Relaxed point defects in Ag2GaBSe4 (I-4)

Each is one defect in a periodic cell, named by the atoms that it adds and removes. Nearby atoms may have rearranged, and its site needn't be the most stable one. Unless it was free, the lattice is the bulk crystal's, which may come from another functional.

One interstitial B atom (Ag12B7Ga6Se24, charge +2, atomic moments summing to 0.7 μB), loosely relaxed in r2SCAN:
49
Lattice="-8.8241 2.9414 -5.0769 -2.9414 8.8241 5.0769 2.9414 8.8241 -5.0769" pbc="T T T"
Ag -5.8 14.49 -7.721
B -3.146 11.693 -7.61
Ag -5.962 8.823 -7.479
Se -7.605 6.962 -6.409
Se -7.565 13.025 -6.419
Se -4.374 10.712 -6.325
Ga -5.889 5.854 -5.087
Ag -8.749 8.912 -5.111
Ag -2.985 8.872 -5.075
Ga -5.859 17.536 -5.14
Ga -6.005 11.87 -5.002
Ag -8.823 14.819 -4.99
Ga -0.049 11.818 -4.917
Ag -3.119 15.061 -4.768
Se -7.056 4.076 -3.886
Se -4.798 7.544 -3.726
Se 1.247 7.642 -3.673
Se -1.18 10.141 -3.665
Se -7.066 10.186 -3.616
Se -4.732 13.432 -3.641
Se -7.018 16.051 -3.596
B -3.325 2.582 -2.878
Ag -2.826 6.139 -2.697
B -5.915 8.833 -2.559
B 0.04 8.901 -2.537
Ag -3.006 11.759 -2.455
B -5.853 14.724 -2.504
Ag -8.852 11.848 -2.441
Ag -2.435 17.012 -2.263
Se -1.659 1.951 -1.725
Se -4.387 3.946 -1.721
Se -7.218 7.616 -1.497
Se -1.249 13.559 -1.47
Se -1.223 7.75 -1.399
Se -10.425 9.946 -1.375
Se -4.645 9.951 -1.34
Se -7.141 13.574 -1.34
Se -4.572 15.874 -1.287
Ga -2.876 8.904 -0.077
Ga -2.761 14.818 -0.051
Ag -5.802 11.827 0.085
Se -3.817 7.009 1.159
Se -3.946 13.241 1.315
Se -1.624 4.516 1.385
Se -1.805 10.493 1.394
Se -7.836 10.135 1.836
B -2.943 11.844 2.414
B -2.794 5.791 2.503
Ag -3.142 8.87 4.763

Se in place of one Ag atom (Ag11B6Ga6Se25, charge +1), loosely relaxed in r2SCAN:
48
Lattice="-8.8241 2.9414 -5.0769 -2.9414 8.8241 5.0769 2.9414 8.8241 -5.0769" pbc="T T T"
Ag -5.891 11.788 -10.111
Se -6.347 14.297 -7.771
Ag -5.914 8.749 -7.64
B -2.882 11.716 -7.598
Se -4.256 10.588 -6.536
Se -7.539 7.032 -6.405
Se -7.647 12.846 -6.428
Ga -5.841 5.94 -5.058
Ag -2.948 8.83 -5.12
Ga 0.014 11.678 -5.108
Ga -5.722 11.788 -5.06
Ag -8.823 8.808 -4.961
Ag -8.828 14.809 -4.996
Se -6.946 4.189 -3.676
Se -4.675 7.549 -3.658
Se 1.133 7.505 -3.698
Se -1.169 10.099 -3.695
Se -6.943 10.183 -3.737
Se -4.685 13.482 -3.718
Se -6.965 16.049 -3.714
B -0.071 8.75 -2.612
Ag -8.813 11.724 -2.564
B -5.885 14.721 -2.555
B -5.822 8.886 -2.543
Ag -2.941 11.805 -2.543
B -0.024 14.747 -2.461
Ag -2.995 5.836 -2.448
Se -7.198 7.737 -1.583
Se -1.289 1.762 -1.427
Se -4.543 10.028 -1.379
Se -7.205 13.583 -1.424
Se -1.331 13.583 -1.369
Se -4.579 15.853 -1.391
Se -4.61 4.042 -1.296
Se -1.282 7.668 -1.342
Se -10.467 9.994 -1.349
Ag -5.932 6.039 -0.117
Ga -8.744 8.83 -0.07
Ga -2.931 8.875 -0.001
Ag -5.848 11.856 -0.02
Ga -2.977 14.706 0.009
Se -4.039 7.148 1.34
Se -7.622 10.479 1.348
Se -1.781 10.485 1.402
Se -4.078 13.089 1.442
Se -1.847 4.563 1.46
Ag -5.876 8.784 2.494
B -2.938 11.767 2.552

Se in place of one Ga atom (Ag12B6Ga5Se25, charge +1), loosely relaxed in r2SCAN:
48
Lattice="-8.8241 2.9414 -5.0769 -2.9414 8.8241 5.0769 2.9414 8.8241 -5.0769" pbc="T T T"
Ag -5.914 8.71 -7.725
Se -4.183 10.501 -6.683
Se -7.608 13.021 -6.573
Se -7.532 7.028 -6.451
Ga -5.874 5.904 -5.088
Ag -8.814 8.817 -5.054
Ag -2.954 8.872 -5.097
Se -5.935 11.778 -5.094
Se -6.991 4.234 -3.725
Se -4.721 7.526 -3.692
Se 1.137 7.539 -3.694
Se -1.159 10.139 -3.711
Se -6.989 15.974 -3.733
Se -4.656 13.474 -3.565
Se -7.133 10.036 -3.495
B -5.836 2.915 -2.625
Ag -8.807 5.907 -2.636
B -0.051 8.801 -2.581
Ag -2.96 5.867 -2.517
B -5.861 8.762 -2.498
Ag -2.902 11.726 -2.467
B -5.891 14.741 -2.499
B -0.014 14.695 -2.533
Ag -8.913 11.809 -2.417
Se -1.311 1.803 -1.394
Se -4.607 4.062 -1.396
Se -7.191 7.63 -1.381
Se -1.294 7.675 -1.38
Se -4.576 9.94 -1.366
Se -7.184 13.58 -1.384
Se -1.337 13.577 -1.384
Se -4.573 15.878 -1.371
Se -10.497 9.946 -1.347
Ag -0.007 0.032 0.008
Ga -2.946 2.951 -0.033
Ag -5.853 5.879 0.016
Ga -8.813 8.824 -0.026
Ga -2.928 8.818 0.004
Ag -5.834 11.793 -0.038
Ag -0.06 11.796 0.024
Ga -2.955 14.717 0.023
Se -7.624 10.453 1.324
Se -1.823 4.584 1.382
Se -4.067 7.181 1.392
Se -1.813 10.467 1.402
Se -4.083 13.075 1.402
Ag -5.863 8.822 2.528
B -2.954 11.767 2.54

Se in place of one B atom (Ag12B5Ga6Se25, charge +1), relaxed in r2SCAN:
48
Lattice="-8.8241 2.9414 -5.0769 -2.9414 8.8241 5.0769 2.9414 8.8241 -5.0769" pbc="T T T"
B -2.964 11.718 -7.588
Ag -5.88 8.817 -7.479
Ag -6.057 14.787 -7.448
Se -7.489 7.003 -6.424
Se -4.13 10.482 -6.406
Se -7.507 12.859 -6.358
Ga -5.853 11.595 -5.153
Ag -8.801 3.02 -5.055
Ga -6.044 5.786 -4.93
Ag -2.952 8.737 -4.82
Se -7.295 16.206 -4.005
Se -4.52 13.165 -3.885
Se -7.033 10.105 -3.677
Se -1.009 10.098 -3.696
Se -4.826 7.448 -3.638
Se 1.287 7.54 -3.592
Se -7.155 4.224 -3.467
Ag -8.919 11.743 -2.646
Ag -2.928 5.905 -2.527
B -5.926 8.8 -2.533
B 0.077 8.804 -2.51
Ag -2.844 11.567 -2.543
Se -5.911 14.707 -2.518
Se -10.58 10.063 -1.486
Se -1.427 13.646 -1.541
Se -1.24 1.843 -1.414
Se -4.537 4.032 -1.427
Se -7.245 7.719 -1.363
Se -1.277 7.687 -1.413
Se -4.6 9.962 -1.402
Se -4.268 16.194 -1.223
Se -7.431 13.225 -1.067
Ag -0.181 11.821 -0.26
Ag -5.848 5.882 -0.152
Ga -8.903 8.979 -0.156
Ga -2.912 8.856 -0.064
Ga -2.892 2.95 -0.029
Ag 0.006 5.888 -0.012
Ga -2.808 14.794 0.071
Ag -5.739 11.646 0.198
Se -4.091 7.201 1.243
Se -1.786 10.516 1.32
Se -1.817 4.618 1.359
Se -7.756 10.454 1.361
Se -4.01 13.145 1.393
B -3 5.923 2.441
Ag -5.715 8.995 2.364
B -2.898 11.803 2.512

Ag in place of one Se atom (Ag13B6Ga6Se23, charge +1), loosely relaxed in r2SCAN:
48
Lattice="-8.8241 2.9414 -5.0769 -2.9414 8.8241 5.0769 2.9414 8.8241 -5.0769" pbc="T T T"
Ag -5.972 8.78 -7.641
B -2.959 11.669 -7.642
Ag -6.013 14.675 -7.576
Se -4.254 10.518 -6.547
Se -7.539 7.01 -6.418
Se -7.447 12.799 -6.391
Ag -8.773 2.934 -5.042
Ga -5.937 5.861 -5.017
Ag -8.781 8.869 -5.021
Ag -2.906 8.88 -5.043
Ga 0.043 11.718 -5.047
Ga -5.54 11.88 -4.936
Se -6.891 10.135 -3.755
Se -7.094 15.995 -3.772
Se -4.709 7.494 -3.696
Se 1.134 7.506 -3.723
Se -1.084 10.08 -3.663
Se -7.033 4.223 -3.622
Ag -4.603 13.744 -3.478
Ag -8.797 11.642 -2.697
B -5.876 8.82 -2.569
B -0.052 14.693 -2.574
B 0.039 8.776 -2.481
Ag -2.919 11.667 -2.547
Ag -3.018 5.849 -2.421
B -6.159 14.995 -2.332
Se -4.566 15.847 -1.479
Se -1.277 1.767 -1.361
Se -4.586 3.942 -1.363
Se -7.225 7.668 -1.443
Se -1.314 7.655 -1.371
Se -10.511 9.955 -1.416
Se -4.596 9.975 -1.385
Se -1.393 13.544 -1.446
Se -7.24 13.586 -1.424
Ag -5.665 5.966 -0.284
Ga -8.838 8.849 -0.06
Ag -0.056 11.671 -0.149
Ga -2.931 8.846 -0.006
Ag -5.862 11.836 -0.031
Ga -2.966 14.657 0.06
Se -7.68 10.474 1.293
Se -1.827 4.607 1.36
Se -4.122 7.21 1.389
Se -1.792 10.462 1.408
Se -4.11 13.055 1.45
Ag -5.881 8.938 2.475
B -2.941 11.74 2.562

Ag in place of one Se atom (Ag13B6Ga6Se23, charge -1), loosely relaxed in r2SCAN:
48
Lattice="-8.8241 2.9414 -5.0769 -2.9414 8.8241 5.0769 2.9414 8.8241 -5.0769" pbc="T T T"
Ag -6.124 8.775 -7.833
Ag -6.072 14.703 -7.269
Se -4.152 10.331 -6.766
Se -7.582 7.022 -6.461
Se -7.497 12.696 -6.327
Ga -5.432 11.555 -5.13
Ga -5.993 5.844 -5.023
Ag -3.027 9.061 -4.79
Ag -3.082 14.336 -4.845
Se 1.102 7.628 -3.782
Se -4.797 7.473 -3.668
Se -6.97 10.026 -3.73
Ag -5.351 13.517 -3.68
Se -7.06 16.128 -3.706
Se -7.075 4.228 -3.563
Se -1.113 10.271 -3.546
Ag -3.216 12.046 -3.008
Ag -8.578 11.883 -2.679
B -5.84 2.837 -2.624
Ag -2.993 5.829 -2.551
B -5.926 8.757 -2.51
B -0.024 8.847 -2.511
B -5.882 15.074 -2.344
Se -1.311 1.775 -1.453
Se -10.424 10.023 -1.513
Se -4.543 9.98 -1.496
Se -1.36 13.602 -1.462
Se -4.59 4.005 -1.386
Se -1.361 7.664 -1.439
Se -7.152 13.79 -1.334
Se -7.138 7.603 -1.247
Se -4.624 16.151 -1.188
Ag -5.782 11.856 -0.216
Ga -8.833 8.873 -0.063
Ag 0.054 11.785 -0.138
Ga -2.972 14.789 -0.06
Ga -2.897 2.926 -0.01
Ag -0.032 5.922 0.003
Ga -2.951 8.86 -0.041
Ag -11.668 11.796 -0.044
Se -7.59 10.543 1.196
Se -4.116 7.15 1.279
Se -4.069 13.095 1.335
Se -1.779 4.581 1.399
Se -1.778 10.488 1.355
Ag -5.907 8.812 2.44
B -2.964 5.91 2.485
B -2.955 11.771 2.493

Ag in place of one Se atom (Ag13B6Ga6Se23, charge -3), loosely relaxed in r2SCAN:
48
Lattice="-8.8241 2.9414 -5.0769 -2.9414 8.8241 5.0769 2.9414 8.8241 -5.0769" pbc="T T T"
Ag -5.798 11.545 -9.82
Ag -6.213 9.04 -8.032
Ag -6.341 14.684 -7.115
Se -4.09 10.326 -6.728
Se -7.484 6.992 -6.517
Se -7.479 12.609 -6.096
Ga -5.918 5.793 -5.07
Ga -5.324 11.492 -4.972
Ga 0.092 11.767 -4.992
Ag -2.773 9.044 -4.804
Se 0.803 7.682 -3.822
Se -6.945 9.926 -3.753
Se -4.72 7.44 -3.69
Se -7.126 16.289 -3.745
Ag -4.95 13.542 -3.624
Se -7.002 4.242 -3.497
Se -1.063 10.41 -3.339
Ag -3.456 11.414 -2.939
Ag -8.584 11.876 -2.836
B -5.789 2.838 -2.578
Ag -2.933 5.746 -2.611
B -5.915 15.157 -2.555
B -5.951 8.63 -2.52
B 0.037 8.863 -2.411
Ag -3.043 17.69 -2.284
Se -7.203 13.77 -1.58
Se -10.223 10.202 -1.503
Se -1.404 7.676 -1.401
Ga -3.446 13.575 -1.362
Se -1.212 1.749 -1.255
Se -4.537 3.999 -1.304
Se -7.255 7.511 -1.334
Se -4.767 9.806 -1.26
Se -4.63 15.928 -1.178
Se -1.01 14.036 -0.973
Ag 0.046 11.796 -0.237
Ag -0.004 5.865 -0.103
Ag -5.758 12.15 -0.132
Ga -2.979 8.792 0.032
Ga -8.751 8.945 -0.026
Ag -5.755 5.849 0.075
Se -1.837 10.497 1.315
Se -7.464 10.576 1.266
Se -1.725 4.651 1.444
Se -3.924 13.157 1.39
Se -4.069 7.221 1.525
B -2.995 11.746 2.526
B -2.824 5.99 2.633

Ag in place of one Se atom (Ag13B6Ga6Se23, charge -2, atomic moments summing to 0.7 μB), loosely relaxed in r2SCAN:
48
Lattice="-8.8241 2.9414 -5.0769 -2.9414 8.8241 5.0769 2.9414 8.8241 -5.0769" pbc="T T T"
Ag -5.825 11.55 -9.838
Ag -6.156 9.029 -8.042
Ag -6.341 14.688 -7.186
Se -4.142 10.373 -6.708
Se -7.479 7.014 -6.547
Se -7.498 12.64 -6.145
Ga -5.956 5.848 -5.062
Ga -5.385 11.604 -4.986
Ag -2.82 9.058 -4.849
Se 0.806 7.658 -3.822
Se -4.718 7.45 -3.695
Se -6.921 9.968 -3.75
Se -7.067 16.184 -3.744
Se -6.994 4.234 -3.555
Ag -4.901 13.613 -3.546
Se -1.089 10.381 -3.388
Ag -3.435 11.467 -2.918
Ag -8.605 11.858 -2.845
B -5.803 2.846 -2.589
Ag -2.919 5.758 -2.626
B -5.94 8.651 -2.523
B 0.019 8.85 -2.436
B -6.009 15.175 -2.372
Ag -3.017 17.695 -2.266
Se -10.231 10.184 -1.49
Se -7.216 13.726 -1.508
Se -7.252 7.512 -1.352
Se -1.402 7.665 -1.402
Se -1.197 1.766 -1.264
Se -4.526 3.995 -1.344
Se -4.736 9.817 -1.28
Ga -3.385 13.557 -1.267
Se -4.594 15.902 -1.152
Se -0.979 14.038 -0.92
Ag -0.01 11.762 -0.278
Ag 0.023 5.879 -0.087
Ag -5.779 12.064 -0.087
Ag -5.699 5.857 -0.007
Ga -2.98 8.768 0.036
Ga -8.746 8.932 -0.028
Ga -2.849 2.942 0.073
Se -7.489 10.537 1.298
Se -1.831 10.472 1.317
Se -1.742 4.66 1.427
Se -3.926 13.143 1.354
Se -4.09 7.209 1.542
B -2.978 11.739 2.503
B -2.825 5.981 2.637

Ag in place of one Ga atom (Ag13B6Ga5Se24, charge -2), loosely relaxed in r2SCAN:
48
Lattice="-8.8241 2.9414 -5.0769 -2.9414 8.8241 5.0769 2.9414 8.8241 -5.0769" pbc="T T T"
Ag -5.893 8.805 -7.682
Ag -5.898 14.599 -7.624
Se -4.206 10.595 -6.712
Se -7.536 7.052 -6.46
Se -7.656 12.971 -6.55
Ga -5.868 5.899 -5.112
Ag 2.929 8.825 -5.06
Ag -3.133 8.924 -5.129
Ag -5.854 11.789 -5.094
Ga -0.056 11.784 -5.084
Ag -8.83 8.849 -5.017
Ag -2.882 14.612 -4.977
Se -6.951 4.216 -3.772
Se -1.267 10.146 -3.772
Se -4.764 7.494 -3.673
Se 1.087 7.584 -3.675
Se -6.966 15.984 -3.7
Se -7.045 10.008 -3.587
Se -4.657 13.458 -3.532
B -5.815 2.832 -2.673
B -0.095 8.93 -2.58
Ag -2.952 5.902 -2.508
B -5.989 8.709 -2.497
Ag -8.751 11.734 -2.534
Ag -2.975 11.744 -2.468
B 0.001 14.696 -2.509
B -5.778 14.755 -2.504
Ag -2.966 17.631 -2.522
Se -4.576 4.057 -1.455
Se -1.323 1.821 -1.376
Se -1.326 7.703 -1.39
Se -4.618 9.876 -1.356
Se -10.448 9.953 -1.36
Se -7.172 13.623 -1.413
Se -7.198 7.516 -1.328
Se -1.303 13.591 -1.34
Se -4.609 15.946 -1.268
Ag -5.774 11.861 -0.112
Ga -8.787 8.775 -0.019
Ga -2.947 8.823 0.011
Ag -0.01 11.755 0.015
Ga -2.934 14.775 -0.001
Se -7.551 10.457 1.228
Se -1.833 4.578 1.393
Se -4.063 7.187 1.427
Se -1.805 10.457 1.431
Se -4.056 13.097 1.39
B -2.948 11.774 2.542

Ag in place of one Ga atom (Ag13B6Ga5Se24, charge -1, atomic moments summing to 0.8 μB), loosely relaxed in r2SCAN:
48
Lattice="-8.8241 2.9414 -5.0769 -2.9414 8.8241 5.0769 2.9414 8.8241 -5.0769" pbc="T T T"
Ag -5.845 8.769 -7.705
Ag -5.932 14.603 -7.639
Se -4.242 10.619 -6.719
Se -7.532 7.063 -6.47
Se -7.64 12.933 -6.533
Ag -3.103 8.967 -5.17
Ga -5.87 5.921 -5.106
Ag 2.933 8.824 -5.063
Ga -0.052 11.768 -5.102
Ag -8.822 14.693 -5.078
Ag -8.842 8.828 -5.023
Ag -5.842 11.796 -5.007
Ag -2.89 14.645 -5.027
Se -6.96 4.232 -3.774
Se -4.744 7.529 -3.688
Se 1.109 7.563 -3.669
Se -1.243 10.135 -3.746
Se -6.951 15.964 -3.713
Se -7.089 10.024 -3.575
Se -4.627 13.49 -3.524
B -5.827 2.85 -2.682
B -0.083 8.889 -2.572
Ag -2.966 5.9 -2.503
B -5.96 8.739 -2.51
Ag -8.791 11.737 -2.498
Ag -2.97 11.735 -2.471
B -0.007 14.677 -2.523
B -5.791 14.756 -2.469
Ag -2.956 17.637 -2.531
Se -4.591 4.052 -1.452
Se -1.313 1.812 -1.377
Se -7.197 7.539 -1.37
Se -1.323 7.686 -1.385
Se -10.471 9.931 -1.36
Se -7.174 13.621 -1.401
Se -1.318 13.566 -1.355
Se -4.619 9.899 -1.346
Se -4.603 15.953 -1.265
Ag -5.792 11.862 -0.086
Ga -8.78 8.784 -0.032
Ga -2.941 8.822 0.015
Ga -2.938 14.763 0.016
Se -7.567 10.457 1.241
Se -1.836 4.556 1.389
Se -4.065 7.176 1.416
Se -1.8 10.46 1.429
Se -4.063 13.096 1.403
B -2.946 11.774 2.545

Ga in place of one Se atom (Ag12B6Ga7Se23, charge +1), loosely relaxed in r2SCAN:
48
Lattice="-8.8241 2.9414 -5.0769 -2.9414 8.8241 5.0769 2.9414 8.8241 -5.0769" pbc="T T T"
Ag -5.899 8.548 -7.845
Ag -5.976 14.55 -7.585
Se -4.325 10.488 -6.743
Se -7.566 7.043 -6.445
Se -7.61 12.877 -6.342
Ga -5.702 11.756 -5.211
Ga -5.877 5.902 -5.117
Ag 2.889 8.87 -5.047
Ag -3.077 9.098 -4.981
Ga 0.019 11.76 -5.043
Se -6.95 10.134 -3.788
Se -6.845 15.935 -3.836
Se -7.001 4.247 -3.73
Se -4.718 7.511 -3.705
Se 1.16 7.52 -3.623
Se -1.11 10.129 -3.647
Ga -4.788 13.449 -3.615
Ag -8.81 11.683 -2.66
B -5.911 2.868 -2.636
B -5.891 8.818 -2.623
B -0.016 8.803 -2.495
Ag -2.955 11.776 -2.512
Ag -2.993 17.678 -2.526
Ag -3.054 5.782 -2.447
B -5.765 14.903 -2.394
Se -7.23 7.688 -1.483
Se -7.159 13.659 -1.507
Se -1.339 1.813 -1.403
Se -1.38 7.664 -1.411
Se -10.533 9.989 -1.397
Se -4.619 10.014 -1.436
Se -1.429 13.619 -1.445
Se -4.683 3.971 -1.319
Se -4.626 16.071 -1.199
Ag -5.799 5.956 -0.188
Ga -8.798 8.901 -0.085
Ag -5.873 11.901 -0.105
Ag -0.039 5.94 0.026
Ga -2.95 8.884 -0.029
Ag -0.094 11.904 0.022
Ga -2.998 14.799 0.058
Se -7.624 10.512 1.284
Se -1.818 4.601 1.406
Se -4.131 7.23 1.365
Se -1.811 10.486 1.407
Se -4.108 13.09 1.395
B -2.993 5.901 2.49
B -2.974 11.777 2.542

Ga in place of one Se atom (Ag12B6Ga7Se23, charge +3), loosely relaxed in r2SCAN:
48
Lattice="-8.8241 2.9414 -5.0769 -2.9414 8.8241 5.0769 2.9414 8.8241 -5.0769" pbc="T T T"
B -3.013 11.746 -7.668
Ag -5.928 9.007 -7.443
Se -7.498 12.827 -6.576
Se -7.538 7.049 -6.454
Se -4.05 10.551 -6.296
Ga -6.236 11.061 -5.601
Ag -2.799 8.435 -5.086
Ga -5.927 17.656 -5.071
Ag -8.778 20.5 -5.09
Ga -6.047 5.84 -5.002
Ag -8.778 8.88 -5.043
Se -1.166 10.026 -3.81
Se -4.842 7.548 -3.741
Se 1.104 7.501 -3.743
Se -7.165 16.031 -3.685
Se -7.167 4.229 -3.588
Se -7.087 10.23 -3.551
Ga -3.658 13.409 -3.64
Ag -8.913 6.04 -2.559
B -5.926 8.835 -2.551
B -0.049 8.79 -2.594
Ag -3.056 6.011 -2.485
Ag -8.935 11.944 -2.468
Ag -2.628 11.478 -2.221
B -6.259 15.161 -2.168
Se -4.426 15.741 -1.702
Se -4.55 4.004 -1.48
Se -1.327 7.679 -1.378
Se -10.448 9.939 -1.441
Se -4.606 9.974 -1.384
Se -1.3 13.558 -1.351
Se -1.246 1.793 -1.334
Se -7.197 7.676 -1.343
Se -7.176 13.661 -1.272
Ag -5.443 6.065 -0.345
Ag 0.001 11.59 -0.07
Ga -2.928 2.906 -0.026
Ga -2.959 8.826 0.012
Ag -5.816 11.769 0.014
Ga -2.986 14.633 0.061
Se -1.871 4.612 1.327
Se -7.764 10.543 1.264
Se -1.861 10.52 1.372
Se -4.131 7.261 1.496
Se -4.169 13.105 1.473
B -2.965 5.883 2.516
Ag -5.915 9.141 2.453
B -2.979 11.803 2.555

Ga in place of one Se atom (Ag12B6Ga7Se23, charge -1), relaxed in r2SCAN:
48
Lattice="-8.8241 2.9414 -5.0769 -2.9414 8.8241 5.0769 2.9414 8.8241 -5.0769" pbc="T T T"
Ag -5.946 8.828 -7.659
B -2.959 11.708 -7.637
Ag -5.91 14.734 -7.391
Se -7.554 7.023 -6.482
Se -4.298 10.599 -6.53
Se -7.568 12.831 -6.464
Ag -8.762 14.7 -5.116
Ga -5.867 17.592 -5.066
Ga -5.975 5.863 -5.035
Ag -3.099 8.946 -4.983
Ga -5.867 11.801 -4.974
Ag -2.836 14.294 -4.784
Se -1.133 10.142 -3.751
Se -4.8 7.476 -3.659
Se 1.128 7.547 -3.727
Se -7.069 9.994 -3.672
Se -7.075 4.236 -3.623
Ga -4.844 13.48 -3.561
Se -7.039 16.021 -3.65
Ag -2.773 12.113 -3.009
Ag -2.891 5.895 -2.626
B -0.027 8.84 -2.59
Ag -2.981 17.57 -2.55
B -5.918 8.76 -2.496
Ag -8.726 11.785 -2.547
B -5.93 14.775 -2.402
Se -4.501 4.053 -1.505
Se -4.527 10.02 -1.536
Se -1.285 1.761 -1.443
Se -1.334 7.693 -1.44
Se -10.382 9.964 -1.416
Se -7.237 13.623 -1.302
Se -1.231 13.632 -1.331
Se -7.059 7.57 -1.175
Se -4.67 15.957 -1.236
Ga -2.903 2.937 -0.056
Ga -2.944 8.887 -0.063
Ag -5.861 11.721 -0.078
Ag -0.059 5.879 -0.039
Ag -11.713 11.744 -0.029
Ga -2.954 14.755 -0.035
Se -4.033 7.198 1.343
Se -7.684 10.454 1.34
Se -4.052 13.039 1.318
Se -1.778 4.553 1.411
Se -1.761 10.464 1.363
B -2.9 5.91 2.531
B -2.93 11.743 2.492

Ga in place of one Se atom (Ag12B6Ga7Se23, charge -3), loosely relaxed in r2SCAN:
48
Lattice="-8.8241 2.9414 -5.0769 -2.9414 8.8241 5.0769 2.9414 8.8241 -5.0769" pbc="T T T"
Ag -6.148 8.98 -7.59
Se -4.214 10.563 -6.553
Se -7.617 7.004 -6.456
Se -7.56 12.613 -6.449
Ag -5.235 14.127 -6.398
Ag -8.394 14.73 -5.339
Ga -5.919 17.576 -5.137
Ag -8.771 20.529 -5.069
Ga -5.982 5.866 -5.048
Ag -3 8.946 -4.957
Ag -2.684 14.179 -4.889
Ga -5.449 11.812 -4.769
Se 1.001 7.552 -3.816
Ga -4.842 13.864 -3.801
Se -4.868 7.571 -3.721
Se -7.043 10.091 -3.744
Se -7.043 4.199 -3.62
Se -1.198 10.22 -3.638
Se -7.191 16.224 -3.554
Ag -3.228 12.065 -2.987
Ag -8.774 11.847 -2.726
B -5.842 2.834 -2.613
Ag -3.064 5.981 -2.64
B -0.125 8.827 -2.582
Ag -3.036 17.553 -2.598
B -5.961 8.894 -2.524
B -6.011 14.882 -2.482
Se -4.404 3.961 -1.56
Se -10.417 9.981 -1.472
Se -4.5 10.032 -1.506
Se -1.29 1.704 -1.447
Se -1.417 7.634 -1.45
Se -1.265 13.538 -1.38
Se -7.259 13.662 -1.378
Se -7.023 7.72 -1.217
Se -4.696 15.946 -1.243
Ag -5.852 11.796 -0.137
Ga -2.981 14.668 -0.102
Ga -2.87 2.9 0.017
Ag -0.091 5.898 0.038
Ga -2.984 8.851 -0.03
Se -7.667 10.442 1.238
Se -1.779 10.552 1.249
Se -4.072 7.153 1.354
Se -4.11 13.068 1.369
Se -1.743 4.493 1.495
B -2.934 5.857 2.51
B -2.964 11.727 2.48

Ga in place of one Se atom (Ag12B6Ga7Se23, charge +2, atomic moments summing to 0.7 μB), relaxed in r2SCAN:
48
Lattice="-8.8241 2.9414 -5.0769 -2.9414 8.8241 5.0769 2.9414 8.8241 -5.0769" pbc="T T T"
Ag -6.279 8.748 -7.703
Ag -6.039 14.804 -7.494
Se -7.488 12.752 -6.513
Se -7.676 7.005 -6.301
Se -3.951 10.725 -6.201
Ga -6.489 10.587 -5.867
Ag -2.832 8.42 -5.26
Ag -8.74 14.54 -5.113
Ga -5.912 17.699 -5.045
Ga -6.04 5.868 -4.949
Ag -8.707 9.083 -4.906
Ga -3.817 12.602 -4.428
Se 1.054 7.606 -3.87
Se -4.871 7.641 -3.754
Se -1.214 10.068 -3.812
Se -7.17 16.138 -3.606
Se -7.099 4.271 -3.494
Se -6.929 10.398 -3.433
Ag -3.063 6.147 -2.555
B -0.062 8.862 -2.596
B -5.839 2.957 -2.544
B -5.938 8.881 -2.474
Ag -8.91 11.934 -2.46
B -0.011 14.705 -2.522
Ag -2.703 11.616 -2.288
B -6.248 15.271 -2.072
Se -4.373 15.709 -1.733
Se -4.423 4.097 -1.492
Se -1.313 7.697 -1.392
Se -10.445 9.964 -1.407
Se -1.294 1.741 -1.341
Se -7.192 7.675 -1.293
Se -4.547 9.964 -1.32
Se -1.243 13.541 -1.301
Se -7.183 13.742 -1.228
Ag -5.587 5.968 -0.198
Ga -2.89 2.93 0.02
Ag -11.612 11.77 0.021
Ag -5.758 11.845 -0.028
Ga -2.968 14.613 0.036
Ga -2.908 8.826 0.069
Se -7.705 10.597 1.248
Se -1.805 4.639 1.365
Se -1.823 10.549 1.416
Se -4.096 7.233 1.485
Se -4.145 13.131 1.517
Ag -5.936 9.075 2.42
B -3.008 11.768 2.604

Ga in place of one Se atom (Ag12B6Ga7Se23, charge -2, atomic moments summing to 0.6 μB), relaxed in r2SCAN:
48
Lattice="-8.8241 2.9414 -5.0769 -2.9414 8.8241 5.0769 2.9414 8.8241 -5.0769" pbc="T T T"
B -2.925 11.688 -7.66
Ag -6.029 8.914 -7.639
Se -7.586 7.023 -6.482
Se -4.258 10.59 -6.528
Se -7.569 12.794 -6.53
Ag -5.16 14.234 -6.481
Ag -8.684 14.687 -5.183
Ga -5.926 17.619 -5.109
Ga -5.987 5.881 -5.038
Ag -3.067 8.904 -4.993
Ga -5.827 11.833 -4.991
Ag -2.76 14.197 -4.811
Se 1.064 7.54 -3.781
Se -4.843 7.528 -3.673
Se -7.095 10.035 -3.737
Se -1.173 10.163 -3.742
Ga -4.863 13.588 -3.692
Se -7.061 4.208 -3.623
Se -7.129 16.12 -3.634
Ag -2.976 12.05 -2.958
Ag -2.949 5.95 -2.635
B -0.08 8.834 -2.62
Ag -8.735 11.815 -2.601
Ag -2.995 17.558 -2.598
B -5.935 8.873 -2.532
B -5.973 14.816 -2.488
Se -4.497 10.077 -1.566
Se -1.298 1.75 -1.457
Se -4.436 4.013 -1.535
Se -10.421 9.995 -1.452
Se -1.361 7.683 -1.441
Se -1.26 13.604 -1.369
Se -7.257 13.661 -1.342
Se -4.688 15.945 -1.284
Se -6.987 7.76 -1.127
Ga -2.979 8.884 -0.075
Ag -5.878 11.754 -0.111
Ga -2.981 14.718 -0.093
Ga -2.868 2.944 -0.003
Ag -0.136 5.838 0.006
Ag -11.737 11.752 -0.02
Se -4.053 7.175 1.319
Se -7.686 10.451 1.301
Se -1.78 10.492 1.314
Se -4.085 13.056 1.325
Se -1.742 4.487 1.526
B -2.915 5.884 2.497
B -2.951 11.744 2.478
